Relaxed point defects in SiTeS (P21/c)

Each is one defect in a periodic cell, named by the atoms that it adds and removes. Nearby atoms may have rearranged, and its site needn't be the most stable one. Unless it was free, the lattice is the bulk crystal's, which may come from another functional.

One interstitial Si atom (S16Si17Te16, charge +3, atomic moments summing to 0.6 μB), loosely relaxed in r2SCAN+rVV10:
49
Lattice="5.2302 -7.6916 5.7021 5.2302 7.6916 5.7021 -4.3933 0 12.5929" pbc="T T T"
Si 0.564 0.892 0.948
Te 0.94 0.883 3.408
Te 3.209 4.678 5.525
Te 3.531 -3.106 5.577
S 4.109 0.842 5.712
S -1.142 -1.016 6.258
Si 3.528 -2.84 8.098
Si 3.452 4.732 8.061
Te 2.125 -0.845 8.636
S 2.839 2.793 8.733
S 2.852 -4.737 8.842
S 5.454 4.748 8.816
S 5.51 -2.852 8.961
Te 6.258 0.838 9.01
Te -1.559 0.698 9.505
Si 4.809 2.846 9.576
Si 4.818 -4.777 9.677
Si 9.735 -0.949 10.769
Si 2.335 -0.95 11.155
S 9.066 0.95 11.51
Te 1.073 -3.015 11.806
S 4.33 -0.913 11.939
S 1.627 0.923 11.932
Te 0.677 4.83 12.008
Te 4.941 3.026 12.075
Te 5.001 -4.77 12.204
Si 3.545 -6.746 12.67
S -3.125 -0.966 12.74
Si 3.639 0.973 12.679
Si 1.296 -2.858 14.302
Te 7.177 -1.017 14.334
Si 1.424 4.824 14.451
Te 0.075 -0.785 14.998
S 3.309 -2.99 15.101
S 3.438 4.728 15.059
S 0.527 -4.682 15.176
Te 3.931 0.851 15.189
S 0.646 3.029 15.265
Si 2.537 -4.828 15.841
Si 2.703 2.884 15.937
Si 7.37 -0.851 16.817
Si 0.299 -1.034 17.471
S 6.799 1.074 17.528
S 2.479 -0.824 18.11
Te 3.004 -5.001 18.36
Te 2.942 3.056 18.444
Si 1.685 1.024 19.124
Si 3.596 -2.39 19.374
Te 5.461 -0.655 20.781

One interstitial Si atom (S16Si17Te16, charge +1, atomic moments summing to 0.4 μB), loosely relaxed in r2SCAN+rVV10:
49
Lattice="5.2302 -7.6916 5.7021 5.2302 7.6916 5.7021 -4.3933 0 12.5929" pbc="T T T"
Si 0.663 0.887 0.873
Te 0.936 0.887 3.36
Si 4.662 -1.018 5.084
Te 3.292 -3.045 5.606
Te 3.266 4.695 5.559
S 3.966 0.878 5.807
S -0.941 -0.846 6.208
Si 5.961 0.929 6.583
Si 3.456 -2.909 8.096
Si 3.458 4.808 8.078
Te 2.099 -0.871 8.666
S 5.482 -2.905 8.791
S 2.807 2.905 8.83
S 2.79 -4.769 8.921
S 5.443 4.81 8.891
Te 6.189 0.903 9.095
Te -1.284 0.821 9.447
Si 4.813 -4.761 9.622
Si 4.791 2.908 9.644
Si 2.355 -0.88 11.159
S 9.188 0.931 11.403
Te 0.846 -2.748 11.934
S 1.682 1.061 11.869
Te 1.032 4.751 11.857
S 4.296 -0.89 12.027
Te 4.978 -4.622 12.11
Te 4.98 3.035 12.165
Si -0.688 0.075 12.307
Si 3.593 -6.64 12.632
S -3.061 -1.038 12.736
Si 3.676 1.013 12.823
Te 7.294 -0.876 14.328
Si 1.286 4.828 14.367
Si 1.238 -2.83 14.466
S 3.274 -2.911 15.141
S 0.61 -4.762 15.177
Te -0.072 -0.816 15.161
S 0.577 2.965 15.175
S 3.286 4.758 15.151
Te 3.842 0.824 15.315
Si 2.648 -4.848 15.838
Si 2.577 2.896 15.957
Si 7.525 -0.899 16.84
S 6.825 1 17.558
Te 3.061 -4.966 18.38
S 2.265 -0.97 18.452
Te 2.837 2.968 18.466
Te 5.246 -0.792 20.703
Si 5.409 -0.977 23.198

S in place of one Si atom (S17Si15Te16, charge +2), loosely relaxed in r2SCAN+rVV10:
48
Lattice="5.2302 -7.6916 5.7021 5.2302 7.6916 5.7021 -4.3933 0 12.5929" pbc="T T T"
Te 0.845 1.015 3.925
Te 3.334 -2.967 5.53
Te 3.26 4.76 5.57
S 3.998 0.936 5.747
Te 0.069 2.394 6.286
S 5.878 -6.558 6.418
Si -1.725 0.705 7.122
Si 3.379 -2.78 8.03
Si 3.509 4.833 8.104
Te 2.046 -0.78 8.673
S 2.692 -4.7 8.798
S 2.853 2.936 8.849
S 5.372 -2.821 8.878
S 5.497 4.83 8.892
Te 6.201 0.893 9.055
Si 4.654 -4.689 9.527
Te -1.315 0.818 9.598
Si 4.847 2.921 9.657
Si 2.331 -0.946 11.189
S 9.186 1.064 11.204
Te 1.04 -3 11.82
Te 0.864 4.513 11.902
S 4.331 -0.942 11.958
S 1.674 0.925 11.999
S 4.048 6.479 12.095
Te 5.021 2.967 12.172
S -3.148 -0.778 12.69
Si 3.681 0.937 12.765
Si 1.333 -2.846 14.317
Te 7.301 -0.887 14.381
Si 1.231 4.716 14.423
S 3.416 -2.927 14.907
Te 0.043 -0.817 15.012
S 3.241 4.743 15.138
S 0.697 -4.706 15.195
Te 3.921 0.83 15.285
S 0.582 2.872 15.268
Si 2.738 -4.737 15.803
Si 2.622 2.858 15.969
Si 7.336 -1.031 16.89
Si 0.284 -0.929 17.531
S 6.797 0.911 17.666
Te 3.175 -4.653 18.311
S 2.276 -0.898 18.329
Te 2.912 3.03 18.475
Si 1.605 0.984 19.121
Te 5.176 -0.889 20.638
Si 5.359 -0.932 23.132

Te in place of one Si atom (S16Si15Te17, charge +2), relaxed in r2SCAN+rVV10:
48
Lattice="5.2302 -7.6916 5.7021 5.2302 7.6916 5.7021 -4.3933 0 12.5929" pbc="T T T"
Te 0.816 0.941 3.329
Te 3.385 -3.082 5.591
Te 3.226 4.592 5.551
S 3.889 0.89 5.67
Te 5.703 -6.245 6.315
S -1.083 -1.08 6.311
Si 5.875 0.985 6.488
Si -1.663 0.84 7.101
Si 3.408 -2.861 8.1
Si 3.453 4.778 8.068
Te 2.028 -0.867 8.693
S 2.749 2.9 8.826
S 2.709 -4.762 8.854
S 5.389 -2.894 8.942
S 5.435 4.75 8.88
Te 5.981 0.777 9.002
Te -1.223 0.846 9.592
Si 4.739 2.86 9.638
Si 4.672 -4.765 9.677
Si 9.585 -1.004 10.554
Si 2.325 -1.003 11.199
S 8.691 0.873 11.153
Te 1.062 -3.065 11.865
S 4.341 -0.934 11.946
S 1.631 0.846 12.047
Te 1.217 4.354 11.975
Te 5.024 -4.915 12.161
Te 4.898 2.992 12.154
S -3.297 -0.834 12.61
Si 3.646 0.911 12.781
Si 1.429 -2.826 14.348
Te 7.291 -0.893 14.352
Si 1.32 4.741 14.552
S 3.538 -2.78 14.816
Te 0.008 -0.881 15.009
Te 3.966 0.841 15.294
S 0.673 2.877 15.342
S 3.319 4.788 15.26
S 0.932 -4.66 15.356
Si 3.025 -4.595 15.796
Si 2.711 2.867 16.05
Si 7.426 -0.95 16.851
Si 0.24 -0.982 17.519
S 6.79 0.891 17.709
Te 3.709 -4.168 18.226
S 2.224 -0.871 18.31
Te 2.912 2.984 18.562
Te 5.133 -0.935 20.633

Si in place of one S atom (S15Si17Te16, charge -2), loosely relaxed in r2SCAN+rVV10:
48
Lattice="5.2302 -7.6916 5.7021 5.2302 7.6916 5.7021 -4.3933 0 12.5929" pbc="T T T"
Te 0.74 0.638 3.354
Te 3.024 -2.851 5.527
S 3.864 0.994 5.567
Te 3.364 4.805 5.556
S -0.803 -1.026 6.233
Si 5.823 0.943 6.421
Si 5.778 -6.523 6.632
Si -1.36 0.906 7.064
Si 3.676 -2.898 8.022
Si 3.49 4.821 8.067
Si 5.947 -2.88 8.592
Te 2.076 -0.99 8.709
S 2.926 -4.75 8.849
S 2.815 2.917 8.795
Te 6.004 0.748 8.933
S 5.482 4.771 8.854
Te -1.174 0.775 9.514
Si 4.973 -4.773 9.585
Si 4.809 2.856 9.587
Si 2.346 -1.014 11.183
Si 2.417 6.718 11.239
S 9.027 1.009 11.445
Te 1.105 -3.073 11.879
S 1.711 0.908 11.936
Te 1.027 4.725 11.904
S 4.356 -0.981 11.982
Te 5.121 -4.722 12.132
Te 5.035 2.934 12.118
S -3.01 -0.58 12.546
Si 3.693 0.912 12.729
Si 1.292 -3.019 14.424
Te 7.315 -0.907 14.439
Si 1.272 4.832 14.414
Te -0.082 -0.952 14.923
S 0.53 -4.857 15.132
S 0.572 2.931 15.146
S 3.263 4.76 15.212
S 3.216 -3.066 15.286
Te 3.898 0.832 15.251
Si 2.573 2.856 15.923
Si 2.508 -4.998 16.157
Si 0.071 -0.951 17.426
S 7.068 0.925 17.709
S 2.086 -0.923 18.204
Te 2.843 2.933 18.438
Te 2.347 -4.222 18.883
Te 5.224 -0.794 20.71
Si 5.444 -0.785 23.236

Si in place of one Te atom (S16Si17Te15, charge -2), loosely relaxed in r2SCAN+rVV10:
48
Lattice="5.2302 -7.6916 5.7021 5.2302 7.6916 5.7021 -4.3933 0 12.5929" pbc="T T T"
Si 0.674 0.861 1.071
Si 0.982 0.658 3.315
Si 4.381 -0.892 4.882
Te 3.183 -2.966 5.59
S 3.793 1.036 5.63
Te 3.249 4.768 5.576
S -0.863 -0.929 6.348
Si 5.788 0.977 6.424
Si -1.462 1.03 7.036
Si 3.586 -2.979 8.107
Si 3.476 4.857 8.08
Te 2.186 -0.959 8.73
S 2.954 -4.87 8.793
S 5.578 -2.993 8.787
S 2.803 2.955 8.833
Te 6.074 0.858 8.936
S 5.459 4.851 8.906
Si 5.084 -5.104 9.434
Te -1.286 0.923 9.55
Si 4.801 2.917 9.606
Si 2.377 -0.994 11.227
S 9.164 0.943 11.454
Te 1.06 -3.011 11.889
Te 1.023 4.766 11.862
Te 5.108 -4.716 12.013
S 4.366 -0.956 12.046
S 1.705 0.918 11.956
Te 5.039 2.965 12.13
S -3.048 -0.938 12.563
Si 3.693 0.953 12.75
Si 1.243 -2.831 14.422
Te 7.347 -0.844 14.442
Si 1.23 4.851 14.375
Te -0.283 -0.877 14.969
S 0.573 2.949 15.132
S 3.237 4.811 15.149
S 0.608 -4.734 15.193
S 3.248 -2.855 15.184
Te 3.889 0.902 15.271
Si 2.562 2.928 15.919
Si 2.613 -4.76 15.983
Si 7.622 -0.916 16.95
S 6.973 0.982 17.681
S 2.013 -0.906 18.222
Te 2.796 2.981 18.437
Te 2.847 -4.788 18.466
Te 5.126 -0.828 20.713
Si 5.434 -0.889 23.239

Si in place of one Te atom (S16Si17Te15, charge -1, atomic moments summing to 0.3 μB), relaxed in r2SCAN+rVV10:
48
Lattice="5.2302 -7.6916 5.7021 5.2302 7.6916 5.7021 -4.3933 0 12.5929" pbc="T T T"
Si 0.641 0.928 0.963
Si 0.972 0.784 3.272
Si 4.448 -0.94 4.916
Te 3.2 -2.995 5.589
Te 3.249 4.74 5.558
S 3.813 0.976 5.656
S -0.816 -0.916 6.333
Si 5.811 0.977 6.439
Si -1.462 1.011 7.059
Si 3.531 -2.969 8.106
Si 3.496 4.842 8.062
Te 2.187 -0.931 8.736
S 2.857 -4.844 8.837
S 5.532 -3.011 8.811
S 2.797 2.964 8.842
Te 6.091 0.873 8.95
S 5.486 4.797 8.866
Si 4.944 -5.02 9.499
Te -1.273 0.904 9.572
Si 4.795 2.91 9.62
Si 2.392 -0.988 11.241
Si 2.429 6.766 11.241
S 9.12 0.936 11.42
Te 1.061 4.753 11.836
Te 1.048 -2.999 11.882
S 1.717 0.926 11.954
Te 5.05 -4.682 12.062
S 4.378 -0.949 12.059
Te 5.025 2.986 12.139
S -3.068 -0.91 12.573
Si 3.699 0.959 12.766
Si 1.245 -2.88 14.405
Te 7.457 -0.793 14.43
Si 1.238 4.843 14.355
Te -0.188 -0.905 14.996
S 0.573 2.939 15.102
S 3.233 4.808 15.15
S 0.603 -4.784 15.156
S 3.238 -2.89 15.193
Te 3.903 0.896 15.282
Si 2.559 2.917 15.906
Si 2.597 -4.799 15.965
S 6.982 0.956 17.697
S 2.064 -0.918 18.275
Te 2.773 2.999 18.423
Te 2.808 -4.724 18.458
Te 5.129 -0.837 20.698
Si 5.414 -0.908 23.22
